Relaxed crystal structures

CdTe (Pnnm), relaxed in r2SCAN+rVV10:
{"group": "Pnnm", "cell": {"a": 7.407, "b": 7.948, "c": 4.616}, "sites": [["Cd", "4g", 0.1124, 0.2215, 0], ["Te", "4g", 0.2527, 0.8777, 0]]}

CdTe (Pbca), relaxed in r2SCAN+rVV10:
{"group": "Pbca", "cell": {"a": 9.339, "b": 8.043, "c": 7.477}, "sites": [["Cd", "8c", 0.1492, 0.3951, 0.3619], ["Te", "8c", 0.1124, 0.0696, 0.2364]]}

CdTe (R-3), relaxed in r2SCAN+rVV10:
{"group": "R-3", "cell": {"a": 18.933, "c": 4.556}, "sites": [["Cd", "18f", 0.2597, 0.2084, 0.2295], ["Te", "18f", 0.2381, 0.0471, 0.2683]]}

CdTe (Pnma), relaxed in r2SCAN+rVV10:
{"group": "Pnma", "cell": {"a": 7.172, "b": 4.803, "c": 7.705}, "sites": [["Cd", "4c", 0.1202, 0.25, 0.8761], ["Te", "4c", 0.7317, 0.25, 0.9732]]}

CdTe (Pbca), relaxed in HSEsol:
{"group": "Pbca", "cell": {"a": 9.191, "b": 7.998, "c": 7.78}, "sites": [["Cd", "8c", 0.1368, 0.4101, 0.3314], ["Te", "8c", 0.1297, 0.0882, 0.1956]]}

CdTe (P63mc), relaxed in HSEsol:
{"group": "P6_3mc", "cell": {"a": 4.575, "c": 7.498}, "sites": [["Cd", "2b", "1/3", "2/3", 0], ["Te", "2b", "1/3", "2/3", 0.3747]]}

CdTe (Pnma), relaxed in r2SCAN+rVV10:
{"group": "Pnma", "cell": {"a": 7.608, "b": 13.965, "c": 8.034}, "sites": [["Cd", "4c", 0.8354, 0.25, 0.4095], ["Te", "4c", 0.707, 0.25, 0.0809], ["Cd", "8d", 0.8406, 0.4082, 0.9053], ["Te", "8d", 0.7144, 0.4145, 0.5778]]}
